Relaxed point defects in KCuHfSe3 (Cmcm)

Each is one defect in a periodic cell, named by the atoms that it adds and removes. Nearby atoms may have rearranged, and its site needn't be the most stable one. Unless it was free, the lattice is the bulk crystal's, which may come from another functional.

Se in place of one Cu atom (Cu9Hf10K10Se31, charge +1), loosely relaxed in r2SCAN:
60
Lattice="0 0 10.1525 -9.6798 -7.3385 0 9.6798 -7.3385 0" pbc="T T T"
Hf -5.867 -7.363 0.008
Hf 5.861 -7.363 0.009
Hf -2.06 -7.209 0.018
Se -0.1 -9.139 0.275
Se -3.903 -9.12 0.484
Se 3.846 -9.099 0.502
Se -1.954 -1.815 0.504
Se 1.894 -1.821 0.502
Se -0.01 -13.734 2.535
K 2.055 -11.22 2.532
K -1.943 -11.017 2.535
Cu -7.763 -7.882 2.535
Cu -3.866 -7.88 2.536
Cu 7.751 -7.875 2.532
Cu 4.031 -7.825 2.539
Se -5.821 -6.44 2.538
Se 2.056 -6.361 2.525
Se -2.025 -6.342 2.54
Se 5.868 -6.341 2.531
K -0.032 -3.75 2.534
K -3.904 -3.698 2.531
K 3.882 -3.626 2.523
Se 0.549 -8.475 2.589
Se -3.913 -9.125 4.588
Se 3.856 -9.109 4.566
Se -1.95 -1.817 4.56
Se 1.893 -1.822 4.569
Se -0.137 -9.183 4.842
Hf 0.002 -14.67 5.082
Hf -5.865 -7.366 5.075
Hf 5.875 -7.363 5.054
Hf -2.061 -7.225 5.081
Hf 2.056 -7.259 5.187
Se 0.008 -5.552 5.54
Se -1.95 -12.876 5.579
Se 1.896 -12.878 5.585
Se -3.964 -5.494 5.594
Se 3.888 -5.503 5.579
K -0.024 -11.043 7.63
K 3.847 -10.956 7.611
K -3.853 -10.933 7.609
Se -5.813 -8.287 7.616
Se 1.96 -8.294 7.611
Se 5.807 -8.273 7.608
Se -1.941 -8.225 7.626
Cu -7.748 -6.832 7.609
Cu -3.872 -6.787 7.616
Cu 0.05 -6.775 7.607
Cu 3.866 -6.789 7.604
Cu 7.75 -6.812 7.609
K -1.939 -3.642 7.607
K 1.906 -3.61 7.597
Se -0.014 -0.958 7.612
Se -1.951 -12.876 9.642
Se 1.898 -12.88 9.637
Se -3.966 -5.488 9.636
Se 3.884 -5.5 9.63
Se 0.004 -5.53 9.664
Hf 2.031 -7.25 10.032
Hf 9.675 -7.334 10.147

Se in place of one Hf atom (Cu10Hf9K10Se31, charge -2), loosely relaxed in r2SCAN:
60
Lattice="0 0 10.1525 -9.6798 -7.3385 0 9.6798 -7.3385 0" pbc="T T T"
Se -3.78 -9.093 0.48
Se 0.003 -9.11 0.498
Se 3.784 -9.097 0.481
Se -2.431 -1.947 0.521
Se 2.437 -1.942 0.523
Se 0.004 -1.006 1.004
K -1.908 -11.082 2.372
K 1.91 -11.084 2.374
Cu -7.601 -7.875 2.471
Cu 7.603 -7.881 2.467
Cu -3.806 -7.836 2.52
Cu 0.001 -7.842 2.541
Cu 3.806 -7.839 2.519
Se -5.753 -6.352 2.53
Se 5.757 -6.357 2.53
Se -1.908 -6.341 2.523
Se 1.911 -6.342 2.523
K 0.002 -3.722 2.627
Se -0.001 -13.808 2.688
K -3.935 -3.72 2.687
K 3.943 -3.723 2.684
Se -3.84 -9.125 4.543
Se 0.002 -9.146 4.547
Se 3.846 -9.125 4.544
Se -1.971 -1.791 4.569
Se 1.978 -1.791 4.569
Hf -5.813 -7.322 5.037
Hf -1.921 -7.331 5.034
Hf 1.927 -7.332 5.036
Hf 5.819 -7.323 5.04
Hf 0.004 -0.029 5.329
Se -1.94 -12.855 5.562
Se 1.948 -12.854 5.56
Se -3.836 -5.526 5.583
Se 0.004 -5.52 5.57
Se 3.843 -5.527 5.583
K -3.91 -10.956 7.599
K 3.919 -10.957 7.597
Se -5.757 -8.26 7.564
Se -1.907 -8.317 7.574
Se 1.914 -8.32 7.576
Se 5.766 -8.255 7.564
Cu -7.721 -6.814 7.598
Cu -3.81 -6.811 7.618
Cu 0.005 -6.821 7.583
Cu 3.814 -6.809 7.617
Cu 7.738 -6.815 7.599
K -1.908 -3.553 7.591
K 1.92 -3.554 7.594
Se 0.008 -0.932 7.681
K 0.003 -11.08 7.782
Se -2.133 -12.782 9.572
Se 2.144 -12.782 9.573
Se -3.756 -5.483 9.609
Se 0.004 -5.518 9.601
Se 3.764 -5.487 9.613
Hf -5.8 -7.182 10.036
Hf 5.809 -7.185 10.039
Hf -1.931 -7.326 10.108
Hf 1.939 -7.33 10.111

Se in place of one Hf atom (Cu10Hf9K10Se31, charge -4), relaxed in r2SCAN:
60
Lattice="0 0 10.1525 -9.6798 -7.3385 0 9.6798 -7.3385 0" pbc="T T T"
Se -0.025 -1.98 0.32
Se -3.762 -9.14 0.529
Se 3.766 -9.138 0.525
Se 0.004 -9.171 0.556
Se -2.561 -1.95 0.64
Se 2.535 -1.939 0.643
K -1.906 -11.128 2.446
K 1.922 -11.132 2.444
Se 0.003 -13.733 2.471
Cu -7.662 -7.788 2.544
Cu -3.778 -7.841 2.546
Cu 3.792 -7.84 2.543
Cu 7.674 -7.788 2.528
Se -5.707 -6.335 2.513
Se -1.892 -6.342 2.536
Se 1.903 -6.342 2.532
Se 5.712 -6.328 2.508
Cu 0.008 -7.851 2.575
K -3.93 -3.734 2.778
K 3.946 -3.72 2.752
K 0.011 -3.722 2.85
Se 0.003 -9.158 4.562
Se -3.836 -9.112 4.563
Se 3.844 -9.111 4.559
Se -1.991 -1.738 4.557
Se 1.996 -1.742 4.566
Hf -0.002 -14.606 4.905
Hf -1.922 -7.326 5.013
Hf 1.928 -7.326 5.01
Hf -5.827 -7.234 4.996
Hf 5.827 -7.229 4.986
Se -2.019 -12.759 5.503
Se 2.028 -12.758 5.505
Se -3.785 -5.511 5.632
Se 3.793 -5.508 5.627
Se 0.005 -5.535 5.666
Se 0.004 -0.603 7.388
Se -5.74 -8.248 7.542
Se 5.748 -8.241 7.535
K -3.961 -10.964 7.615
K 3.976 -10.963 7.622
Se -1.9 -8.386 7.572
Se 1.918 -8.395 7.57
Cu 0.018 -6.905 7.635
Cu -3.753 -6.832 7.645
Cu 3.757 -6.83 7.643
Cu -7.579 -6.713 7.581
Cu 7.595 -6.711 7.585
K 0.003 -11.218 7.759
K -1.772 -3.339 7.863
K 1.773 -3.338 7.868
Se -2.167 -12.756 9.593
Se 2.175 -12.757 9.59
Se 0.006 -5.605 9.617
Se -3.72 -5.503 9.618
Se 3.721 -5.5 9.615
Hf -5.805 -7.214 10.025
Hf 5.804 -7.205 10.015
Hf -1.927 -7.388 10.071
Hf 1.931 -7.391 10.07

Se in place of one Hf atom (Cu10Hf9K10Se31, charge -3, atomic moments summing to 0.7 μB), loosely relaxed in r2SCAN:
60
Lattice="0 0 10.1525 -9.6798 -7.3385 0 9.6798 -7.3385 0" pbc="T T T"
Se -0.001 -1.727 0.033
Se -3.777 -9.108 0.53
Se 3.783 -9.108 0.53
Se 0.003 -9.145 0.551
Se -2.475 -1.924 0.63
Se 2.479 -1.923 0.627
K -1.885 -11.131 2.446
K 1.892 -11.131 2.446
Se 0.005 -13.828 2.495
Se -5.725 -6.325 2.535
Se -1.896 -6.331 2.549
Se 1.901 -6.331 2.549
Se 5.731 -6.326 2.534
Cu -7.622 -7.824 2.562
Cu -3.793 -7.826 2.558
Cu 0.002 -7.848 2.581
Cu 3.798 -7.824 2.558
Cu 7.633 -7.821 2.563
K 0.006 -3.633 2.588
K -3.941 -3.714 2.754
K 3.949 -3.712 2.75
Se -3.831 -9.105 4.576
Se 0.003 -9.138 4.583
Se 3.837 -9.105 4.575
Se -1.98 -1.768 4.581
Se 1.988 -1.766 4.583
Hf 0.003 -14.584 4.926
Hf -5.826 -7.275 5.011
Hf -1.919 -7.312 5.034
Hf 1.926 -7.312 5.034
Hf 5.833 -7.275 5.01
Se -1.981 -12.792 5.533
Se 1.987 -12.794 5.534
Se -3.817 -5.519 5.637
Se 0.004 -5.511 5.619
Se 3.826 -5.519 5.637
Se 0.003 -0.786 7.431
K -3.93 -10.963 7.633
K 3.937 -10.964 7.632
Se -5.758 -8.253 7.574
Se -1.894 -8.346 7.599
Se 1.904 -8.346 7.601
Se 5.764 -8.252 7.574
Cu -7.671 -6.763 7.581
Cu 0.006 -6.834 7.624
Cu 7.677 -6.761 7.58
Cu -3.781 -6.836 7.661
Cu 3.79 -6.833 7.662
K 0.003 -11.132 7.773
K -1.844 -3.477 7.751
K 1.851 -3.479 7.752
Se -2.131 -12.786 9.589
Se 2.138 -12.784 9.587
Se -3.743 -5.504 9.64
Se 3.749 -5.505 9.643
Se 0.004 -5.581 9.652
Hf -5.806 -7.183 10.037
Hf 5.812 -7.182 10.036
Hf -1.93 -7.369 10.107
Hf 1.936 -7.37 10.108

K in place of one Se atom (Cu10Hf10K11Se29, charge +1), relaxed in r2SCAN:
60
Lattice="0 0 10.1525 -9.6798 -7.3385 0 9.6798 -7.3385 0" pbc="T T T"
Hf -1.928 -7.137 0.02
Hf 1.93 -7.135 0.021
Hf -5.773 -7.38 0.057
Hf 5.773 -7.382 0.059
Se -1.955 -1.801 0.539
Se 1.956 -1.8 0.539
Se -3.735 -9.109 0.552
Se 3.735 -9.107 0.555
Cu -0.001 -7.826 1.878
K -3.886 -3.677 2.54
K 3.885 -3.674 2.54
Se 0 -13.708 2.555
Cu -7.739 -7.852 2.57
Cu -3.824 -7.873 2.608
Cu 3.822 -7.871 2.609
Cu 7.737 -7.851 2.57
Se -5.768 -6.422 2.576
Se 5.765 -6.422 2.577
Se -1.934 -6.325 2.583
Se 1.933 -6.324 2.583
K 0.001 -3.69 2.569
K -2.062 -11.105 2.781
K 2.06 -11.105 2.779
Se 0 -8.995 4.22
Se -3.84 -9.146 4.649
Se 3.839 -9.145 4.648
Se -1.942 -1.824 4.59
Se 1.943 -1.823 4.589
Hf -5.781 -7.377 5.116
Hf 5.782 -7.378 5.117
Hf -1.923 -7.291 5.054
Hf 1.924 -7.29 5.055
Hf 0 -0.045 5.063
Se -1.968 -12.935 5.601
Se 1.969 -12.935 5.602
Se -3.864 -5.554 5.63
Se 3.866 -5.555 5.629
Se 0.001 -5.544 5.635
K 0.001 -10.828 6.761
K -3.871 -10.982 7.644
K 3.873 -10.983 7.644
K -1.942 -3.607 7.592
K 1.944 -3.605 7.591
Se 0.001 -0.958 7.637
Se -5.775 -8.292 7.667
Se -1.885 -8.323 7.718
Se 1.89 -8.323 7.718
Se 5.779 -8.294 7.666
Cu -7.733 -6.834 7.658
Cu -3.822 -6.824 7.667
Cu 0.003 -6.818 7.686
Cu 3.827 -6.824 7.667
Cu 7.736 -6.835 7.657
Se 0.002 -5.376 9.608
Se -1.959 -12.9 9.685
Se 1.96 -12.899 9.686
Se -3.905 -5.486 9.671
Se 3.907 -5.486 9.671
K -0.003 -10.351 9.96
Hf 0 -0.025 10.147

K in place of one Se atom (Cu10Hf10K11Se29, charge +3), loosely relaxed in r2SCAN:
60
Lattice="0 0 10.1525 -9.6798 -7.3385 0 9.6798 -7.3385 0" pbc="T T T"
Hf -5.944 -7.382 0.01
Hf 5.943 -7.384 0.012
K -0.008 -10.067 0.105
Se -3.765 -9.101 0.488
Se 3.767 -9.107 0.49
Se -1.917 -1.831 0.501
Se 1.918 -1.832 0.5
Se -0.001 -13.726 2.515
Cu -7.758 -7.886 2.539
Cu -3.883 -7.903 2.544
Cu 3.881 -7.905 2.543
Cu 7.757 -7.886 2.539
Se -5.807 -6.444 2.532
Se 5.806 -6.446 2.533
Se -2.032 -6.328 2.503
Se 2.032 -6.328 2.506
K -3.9 -3.665 2.546
K 0.001 -3.703 2.527
K 3.902 -3.665 2.543
K -2.072 -11.179 2.875
K 2.07 -11.177 2.872
Cu -0.001 -7.265 3.08
Se 0 -9.14 4.459
Se -3.866 -9.151 4.597
Se 3.867 -9.152 4.597
Se -1.934 -1.847 4.558
Se 1.936 -1.846 4.558
Hf 0 -0.067 4.983
Hf -5.83 -7.393 5.071
Hf 5.832 -7.395 5.073
Hf -1.984 -7.36 5.196
Hf 1.985 -7.361 5.198
Se 0.001 -5.562 5.522
Se -1.944 -12.959 5.593
Se 1.945 -12.959 5.59
Se -3.875 -5.572 5.569
Se 3.878 -5.573 5.569
K 0.001 -11.004 7.068
K -3.852 -10.944 7.455
K 3.853 -10.945 7.453
Cu 0.002 -6.838 7.503
Se -5.817 -8.305 7.635
Se 5.82 -8.308 7.635
Cu -3.889 -6.819 7.599
Cu 3.893 -6.821 7.598
K -1.909 -3.636 7.557
K 1.913 -3.637 7.558
Se 0.003 -0.961 7.606
Se -1.933 -8.296 7.74
Se 1.936 -8.297 7.739
Cu -7.739 -6.831 7.664
Cu 7.743 -6.835 7.664
Se -1.905 -12.838 9.647
Se 1.904 -12.835 9.648
Se -4.066 -5.386 9.566
Se 4.072 -5.385 9.562
Se -0.004 -5.77 9.713
Hf -2.306 -7.003 10.147
Hf 2.308 -7.001 10.147
Hf 0.001 -0.018 10.066

K in place of one Hf atom (Cu10Hf9K11Se30, charge -3), loosely relaxed in r2SCAN:
60
Lattice="0 0 10.1525 -9.6798 -7.3385 0 9.6798 -7.3385 0" pbc="T T T"
Se -3.766 -9.13 0.5
Se 0.003 -9.135 0.543
Se 3.772 -9.13 0.502
Se -2.266 -1.926 0.612
Se 2.273 -1.923 0.616
K -1.915 -11.106 2.447
K 1.919 -11.108 2.449
K 0.002 -3.563 2.37
Cu -3.798 -7.834 2.512
Cu 3.805 -7.831 2.511
Cu -7.672 -7.822 2.566
Cu 0.003 -7.848 2.571
Cu 7.687 -7.834 2.571
Se -5.748 -6.365 2.553
Se 5.757 -6.369 2.552
Se -1.898 -6.334 2.552
Se 1.901 -6.335 2.553
K -3.937 -3.704 2.629
K 3.944 -3.708 2.629
Se -0.003 -13.683 2.712
Se -3.831 -9.125 4.541
Se 3.829 -9.124 4.542
Se 0 -9.159 4.571
Se -1.986 -1.819 4.565
Se 1.979 -1.813 4.556
Hf -5.842 -7.333 5.07
Hf -1.922 -7.337 5.074
Hf 1.917 -7.338 5.075
Hf 5.835 -7.335 5.073
Hf 9.667 -7.339 5.07
Se -1.987 -12.856 5.585
Se 1.981 -12.858 5.585
Se 3.829 -5.551 5.608
Se -3.828 -5.548 5.607
Se 0 -5.515 5.578
Se 0.006 -0.986 7.439
K -3.942 -10.965 7.52
K 3.947 -10.967 7.52
Se -5.751 -8.303 7.593
Se -1.897 -8.339 7.596
Se 1.903 -8.344 7.596
Se 5.761 -8.304 7.595
Cu -7.668 -6.835 7.584
Cu -3.796 -6.839 7.638
Cu 0.007 -6.827 7.576
Cu 3.808 -6.846 7.638
Cu 7.689 -6.84 7.58
K -1.912 -3.566 7.703
K 1.924 -3.565 7.702
K 0.001 -11.116 7.774
Se -2.271 -12.748 9.535
Se 2.273 -12.741 9.535
Se -3.759 -5.541 9.647
Se 0.003 -5.539 9.604
Se 3.773 -5.546 9.646
Hf -5.837 -7.333 10.145
Hf 1.945 -7.338 10.15
Hf 5.843 -7.337 10.148
K 0.003 -14.671 10.151
Hf -1.94 -7.336 10.151

Cu in place of one Se atom (Cu11Hf10K10Se29, charge +1), relaxed in r2SCAN:
60
Lattice="0 0 10.1525 -9.6798 -7.3385 0 9.6798 -7.3385 0" pbc="T T T"
Hf -5.794 -7.332 0.001
Se -3.888 -9.117 0.508
Se 0 -9.118 0.501
Se 3.886 -9.117 0.509
Se -1.932 -1.784 0.529
Se 1.931 -1.786 0.525
Cu 0.008 -13.798 2.539
K -1.936 -10.959 2.537
K 1.937 -10.955 2.536
Cu -7.698 -7.855 2.537
Cu -3.93 -7.83 2.539
Cu -0.002 -7.837 2.537
Cu 3.928 -7.83 2.539
Cu 7.709 -7.846 2.539
Se -1.953 -6.379 2.539
Se 1.951 -6.381 2.538
Se -5.855 -6.34 2.536
Se 5.854 -6.341 2.536
K -3.874 -3.705 2.539
K 0 -3.696 2.54
K 3.874 -3.707 2.539
Se -1.931 -1.786 4.548
Se 1.93 -1.786 4.549
Se -3.886 -9.117 4.569
Se 0 -9.118 4.574
Se 3.885 -9.118 4.569
Hf -5.792 -7.331 5.069
Hf -1.929 -7.322 5.082
Hf 1.93 -7.322 5.081
Hf 5.793 -7.329 5.066
Hf -0.001 -0.054 5.181
Se -1.881 -12.881 5.542
Se 1.881 -12.883 5.54
Se -3.884 -5.531 5.583
Se 0.001 -5.531 5.585
Se 3.884 -5.531 5.585
K -3.868 -10.953 7.619
K 3.869 -10.954 7.618
K 0.001 -10.941 7.607
Se -5.852 -8.256 7.614
Se -1.944 -8.286 7.614
Se 1.947 -8.288 7.614
Se 5.854 -8.258 7.614
Cu -7.812 -6.781 7.613
Cu -3.893 -6.818 7.614
Cu 0.002 -6.825 7.614
Cu 3.896 -6.819 7.615
Cu 7.813 -6.781 7.614
K -1.957 -3.671 7.61
K 1.959 -3.671 7.61
Se 0.001 -1.011 7.614
Se -3.885 -5.531 9.645
Se 0.001 -5.53 9.642
Se 3.884 -5.531 9.645
Se -1.882 -12.88 9.685
Se 1.882 -12.882 9.686
Hf -0.001 -0.054 10.046
Hf 1.93 -7.321 10.149
Hf -1.93 -7.32 10.15
Hf 5.793 -7.331 10.151

Cu in place of one Hf atom (Cu11Hf9K10Se30, charge -3), loosely relaxed in r2SCAN:
60
Lattice="0 0 10.1525 -9.6798 -7.3385 0 9.6798 -7.3385 0" pbc="T T T"
Hf 1.982 -7.338 -0.001
Se -3.834 -9.123 0.51
Se 0.003 -9.113 0.521
Se 3.84 -9.126 0.513
Se -2.037 -1.859 0.539
Se 2.042 -1.849 0.533
K 1.9 -11.127 2.448
K 0.003 -3.571 2.437
K -1.893 -11.124 2.453
Cu -3.798 -7.843 2.538
Cu 3.804 -7.845 2.54
Se -5.77 -6.386 2.546
Se 5.775 -6.388 2.546
Se -1.906 -6.339 2.545
Se 1.912 -6.34 2.546
K -3.901 -3.679 2.513
K 3.906 -3.676 2.499
Se 0.004 -13.828 2.558
Cu -7.654 -7.894 2.576
Cu 7.665 -7.891 2.576
Cu 0.004 -7.846 2.56
Se -3.843 -9.14 4.555
Se 0.002 -9.146 4.569
Se 3.846 -9.14 4.558
Se -1.969 -1.834 4.602
Se 1.972 -1.836 4.601
Hf 0.002 -14.674 5.068
Hf -5.838 -7.335 5.072
Hf -1.935 -7.335 5.074
Hf 1.939 -7.336 5.076
Hf 5.839 -7.337 5.074
Se -1.969 -12.838 5.549
Se 1.971 -12.836 5.547
Se -3.84 -5.533 5.595
Se 0.004 -5.526 5.582
Se 3.847 -5.534 5.594
K -3.903 -10.996 7.64
K 3.91 -10.997 7.643
Se -5.769 -8.287 7.603
Se -1.904 -8.334 7.604
Se 1.913 -8.336 7.605
Se 5.777 -8.287 7.601
Cu -7.651 -6.777 7.574
Cu -3.797 -6.832 7.612
Cu 0.008 -6.828 7.59
Cu 3.806 -6.83 7.611
Cu 7.665 -6.784 7.573
Se 0.008 -0.847 7.582
K 0.003 -11.103 7.715
K -1.891 -3.547 7.701
K 1.904 -3.545 7.705
Se -2.033 -12.818 9.615
Se 2.042 -12.821 9.615
Se 0.005 -5.558 9.627
Se 3.839 -5.551 9.639
Se -3.832 -5.548 9.637
Hf -5.969 -7.338 10.15
Hf -1.975 -7.335 10.15
Cu 9.61 -7.303 10.108
Hf 5.976 -7.34 10.15

Cu in place of one Hf atom (Cu11Hf9K10Se30, charge -2, atomic moments summing to 0.8 μB), relaxed in r2SCAN:
60
Lattice="0 0 10.1525 -9.6798 -7.3385 0 9.6798 -7.3385 0" pbc="T T T"
Hf -5.951 -7.366 0.013
Hf -1.968 -7.332 -0.001
Hf 1.973 -7.335 0
Hf 5.941 -7.346 0.008
Se -3.842 -9.129 0.508
Se 0.005 -9.117 0.515
Se 3.856 -9.128 0.512
Se -1.939 -1.776 0.524
Se 1.966 -1.806 0.535
K -1.898 -11.095 2.483
K 1.905 -11.101 2.472
Cu -3.807 -7.844 2.536
Cu 3.812 -7.848 2.541
Se -5.771 -6.382 2.537
Se 5.777 -6.384 2.543
Se -1.909 -6.344 2.54
Se 1.918 -6.344 2.542
K -3.875 -3.665 2.508
K 3.891 -3.667 2.5
K 0.01 -3.603 2.476
Se 0.006 -13.791 2.579
Cu -7.671 -7.872 2.586
Cu 7.679 -7.868 2.587
Cu 0.005 -7.846 2.551
Se -3.844 -9.134 4.557
Se 0.006 -9.143 4.564
Se 3.856 -9.138 4.562
Se -1.962 -1.826 4.594
Se 1.974 -1.826 4.595
Hf -9.671 -7.334 5.045
Hf -5.822 -7.336 5.069
Hf -1.926 -7.335 5.073
Hf 1.939 -7.338 5.074
Hf 5.833 -7.336 5.073
Se -1.967 -12.849 5.553
Se 1.978 -12.848 5.553
Se -3.843 -5.537 5.588
Se 0.008 -5.529 5.582
Se 3.854 -5.538 5.589
K -3.883 -11.002 7.628
K 3.883 -11.014 7.649
Se -5.772 -8.293 7.606
Se -1.908 -8.325 7.606
Se 1.918 -8.331 7.608
Se 5.781 -8.294 7.611
Cu -7.664 -6.802 7.572
Cu -3.805 -6.831 7.61
Cu 0.009 -6.827 7.596
Cu 3.813 -6.831 7.611
Cu 7.665 -6.793 7.579
Se 0 -0.86 7.561
K 0.003 -11.072 7.663
K -1.893 -3.578 7.68
K 1.906 -3.568 7.687
Se -1.96 -12.875 9.628
Se 1.924 -12.907 9.629
Se -3.863 -5.552 9.639
Se 0.007 -5.55 9.631
Se 3.861 -5.549 9.637
Cu 9.59 -7.278 10.106

Hf in place of one Se atom (Cu10Hf11K10Se29, charge +2), loosely relaxed in r2SCAN:
60
Lattice="0 0 10.1525 -9.6798 -7.3385 0 9.6798 -7.3385 0" pbc="T T T"
Hf -5.747 -7.398 0.064
Hf -1.916 -7.357 0.097
Hf 1.917 -7.359 0.091
Hf 5.75 -7.398 0.06
Se -3.886 -9.158 0.57
Se 0.001 -9.227 0.58
Se 3.889 -9.156 0.57
Se -2.004 -1.944 0.571
Se 2.007 -1.944 0.572
Hf -0.007 -12.989 1.227
Cu -8.425 -7.723 2.427
Cu 8.422 -7.723 2.427
Se -6.115 -6.376 2.5
Se 6.122 -6.377 2.498
Cu 0.002 -7.852 2.56
Cu -4.12 -7.802 2.567
Cu 4.122 -7.8 2.568
Se -2.002 -6.443 2.593
Se 2.004 -6.443 2.592
K -3.908 -3.79 2.597
K 0.002 -3.814 2.624
K 3.911 -3.791 2.597
K 2.08 -10.751 2.834
K -2.078 -10.747 2.837
Se -1.94 -1.729 4.407
Se 1.944 -1.728 4.406
Se -3.943 -9.052 4.629
Se 0.002 -9.074 4.649
Se 3.945 -9.053 4.627
Hf 0.003 -0.041 5.02
Hf -5.854 -7.307 5.135
Hf 5.859 -7.31 5.134
Hf -1.947 -7.302 5.199
Hf 1.954 -7.303 5.193
Se -1.856 -12.853 5.543
Se 1.858 -12.851 5.543
Se -3.916 -5.512 5.603
Se 0.004 -5.523 5.642
Se 3.922 -5.514 5.6
Se 0.004 -1.192 7.36
K 0.002 -10.897 7.535
Cu -7.894 -6.901 7.501
Cu 7.897 -6.907 7.498
K -3.881 -10.955 7.63
K 3.884 -10.959 7.633
Se -5.886 -8.271 7.626
Se 5.889 -8.274 7.624
Cu -3.956 -6.819 7.625
Cu 3.962 -6.819 7.623
Se -1.97 -8.28 7.678
Se 1.978 -8.283 7.675
Cu 0.005 -6.84 7.661
K -1.983 -3.737 7.653
K 1.991 -3.737 7.652
Se -1.871 -12.953 9.579
Se 1.868 -12.956 9.588
Se -3.894 -5.588 9.697
Se 0.002 -5.589 9.715
Se 3.899 -5.591 9.696
Hf 0.003 -0.595 9.883

Hf in place of one Se atom (Cu10Hf11K10Se29, charge +4), relaxed in r2SCAN:
60
Lattice="0 0 10.1525 -9.6798 -7.3385 0 9.6798 -7.3385 0" pbc="T T T"
Hf -5.74 -7.469 0.094
Hf 5.74 -7.469 0.093
Hf -2.067 -7.31 0.054
Hf 2.069 -7.309 0.053
Se -3.92 -9.217 0.582
Se 3.92 -9.217 0.583
Se -1.954 -1.869 0.588
Se 1.953 -1.869 0.588
Se -0.001 -9.772 0.757
Hf 0 -12.345 0.935
Cu -8.439 -7.344 2.317
Cu 8.439 -7.343 2.317
Cu -0.001 -8.073 2.493
Se -6.027 -6.337 2.464
Se 6.026 -6.336 2.464
Cu -4.108 -7.856 2.579
Cu 4.107 -7.855 2.579
Se -1.941 -6.591 2.588
Se 1.939 -6.592 2.587
K -3.795 -3.816 2.635
K 3.793 -3.816 2.635
K 0.001 -3.848 2.662
K -2.231 -10.822 3.008
K 2.231 -10.821 3.009
Se -1.891 -1.561 4.268
Se 1.891 -1.561 4.269
Se -4.007 -9.06 4.668
Se 0 -9.134 4.678
Se 4.007 -9.059 4.668
Hf 0.001 -14.615 5.01
Hf -5.844 -7.255 5.125
Hf 5.846 -7.255 5.124
Hf -1.944 -7.361 5.223
Hf 1.946 -7.36 5.222
Se -1.886 -12.778 5.554
Se 1.887 -12.778 5.554
Se -3.862 -5.515 5.606
Se 3.863 -5.515 5.606
Se 0 -5.583 5.67
Se 0.001 -1.088 7.388
K 0.001 -10.884 7.451
Cu -7.87 -6.84 7.462
Cu 7.872 -6.84 7.462
K -3.948 -10.933 7.581
K 3.951 -10.934 7.581
Se -5.898 -8.222 7.628
Se 5.9 -8.222 7.628
Cu -3.897 -6.82 7.63
Cu 3.899 -6.821 7.63
K -1.944 -3.724 7.648
K 1.946 -3.724 7.646
Se -1.986 -8.347 7.726
Se 1.989 -8.348 7.726
Cu 0.002 -6.932 7.671
Se -1.853 -12.957 9.542
Se 1.853 -12.958 9.542
Se 0.001 -5.714 9.743
Se -3.902 -5.577 9.696
Se 3.903 -5.576 9.696
Hf -0.001 -0.505 9.875

Hf in place of one Se atom (Cu10Hf11K10Se29, charge +3, atomic moments summing to 0.8 μB), loosely relaxed in r2SCAN:
60
Lattice="0 0 10.1525 -9.6798 -7.3385 0 9.6798 -7.3385 0" pbc="T T T"
Hf -5.792 -7.444 0.094
Hf -2.045 -7.39 0.078
Hf 2.043 -7.391 0.076
Hf 5.79 -7.442 0.092
Se -3.956 -9.221 0.576
Se 3.957 -9.22 0.577
Se -1.919 -1.827 0.585
Se 1.919 -1.829 0.585
Se 0.001 -9.71 0.701
Hf -0.001 -12.449 0.991
Cu -8.437 -7.345 2.339
Cu 8.436 -7.345 2.339
Cu -0.002 -8.071 2.492
Se -6.026 -6.319 2.471
Se 6.025 -6.317 2.47
Cu -4.114 -7.841 2.562
Cu 4.114 -7.839 2.562
Se -1.944 -6.581 2.589
Se 1.942 -6.582 2.588
K -3.784 -3.804 2.611
K 0.001 -3.822 2.633
K 3.784 -3.804 2.611
K -2.213 -10.805 2.978
K 2.213 -10.806 2.979
Se -1.884 -1.551 4.277
Se 1.884 -1.55 4.277
Se -4.009 -9.053 4.654
Se 0 -9.141 4.681
Se 4.01 -9.051 4.654
Hf 0.001 -14.595 5.026
Hf -5.854 -7.258 5.135
Hf 5.857 -7.257 5.135
Hf -1.946 -7.368 5.221
Hf 1.948 -7.367 5.22
Se -1.891 -12.769 5.565
Se 1.893 -12.77 5.566
Se -3.86 -5.521 5.602
Se 3.862 -5.522 5.601
Se 0 -5.59 5.665
Se 0.002 -1.106 7.369
K 0.001 -10.892 7.479
Cu -7.87 -6.856 7.475
Cu 7.873 -6.856 7.474
K -3.963 -10.953 7.597
K 3.966 -10.954 7.597
Se -5.894 -8.242 7.616
Se 5.897 -8.241 7.615
Cu -3.894 -6.835 7.618
Cu 3.896 -6.835 7.618
Se -1.986 -8.363 7.708
Se 1.988 -8.364 7.707
Cu 0.002 -6.935 7.668
K -1.93 -3.74 7.702
K 1.933 -3.741 7.701
Se -1.911 -12.899 9.519
Se 1.912 -12.899 9.52
Se -3.871 -5.622 9.704
Se 3.871 -5.623 9.704
Se 0 -5.759 9.761
Hf 0.001 -0.372 9.855
